Relaxed structures: P63/mmc Mg(0001) on Pa-3 SrN2O6(111)

12 cells of Mg(0001) on 1 of SrN2O6(111), with [1-100] along [10-1]; the film is strained by −0.1% and −0.1% in the plane and +0.2% along its normal. The learned potential PET-MAD placed the film on the substrate, for up to three pairs of terminations. DFT then relaxed up to 6 Å on each side of the interface, with the rest of the substrate held and the rest of the film rigid, and the same atoms of each slab alone.

The strained slab of P63/mmc Mg(0001) alone (Mg60), relaxed in r2SCAN+rVV10:
60
Lattice="10.8668 0 0 -5.4334 9.411 0 0 0 24" pbc="T T F"
Mg 3.292 0.303 6.791
Mg 8.726 0.302 6.786
Mg 0.576 1.871 6.785
Mg 6.011 1.87 6.788
Mg 3.294 3.439 6.785
Mg 8.727 3.439 6.787
Mg 0.577 5.006 6.788
Mg 6.011 5.009 6.785
Mg -2.141 6.577 6.784
Mg 3.293 6.577 6.789
Mg 0.577 8.145 6.784
Mg 6.01 8.144 6.787
Mg 5.107 0.305 9.405
Mg 10.54 0.306 9.405
Mg 2.39 1.875 9.404
Mg 7.823 1.876 9.407
Mg -0.328 3.443 9.407
Mg 5.106 3.443 9.404
Mg 2.39 5.011 9.405
Mg 7.823 5.012 9.403
Mg -0.328 6.58 9.403
Mg 5.105 6.581 9.407
Mg -3.044 8.148 9.405
Mg 2.388 8.149 9.404
Mg 3.293 0.303 11.998
Mg 8.727 0.303 11.998
Mg 0.576 1.872 11.998
Mg 6.01 1.872 11.998
Mg 3.293 3.44 11.998
Mg 8.727 3.44 11.998
Mg 0.576 5.009 11.998
Mg 6.01 5.009 11.998
Mg -2.14 6.577 11.998
Mg 3.293 6.577 11.998
Mg 0.576 8.146 11.998
Mg 6.01 8.146 11.998
Mg 5.101 0.305 14.597
Mg 10.535 0.305 14.597
Mg 2.385 1.874 14.597
Mg 7.818 1.874 14.597
Mg -0.332 3.442 14.597
Mg 5.101 3.442 14.597
Mg 2.385 5.011 14.597
Mg 7.818 5.011 14.597
Mg -0.332 6.579 14.597
Mg 5.101 6.579 14.597
Mg -3.049 8.148 14.597
Mg 2.385 8.148 14.597
Mg 3.293 0.304 17.216
Mg 8.727 0.304 17.216
Mg 0.577 1.872 17.216
Mg 6.01 1.872 17.216
Mg 3.293 3.441 17.216
Mg 8.727 3.441 17.216
Mg 0.577 5.009 17.216
Mg 6.01 5.009 17.216
Mg -2.14 6.578 17.216
Mg 3.293 6.578 17.216
Mg 0.577 8.146 17.216
Mg 6.01 8.146 17.216
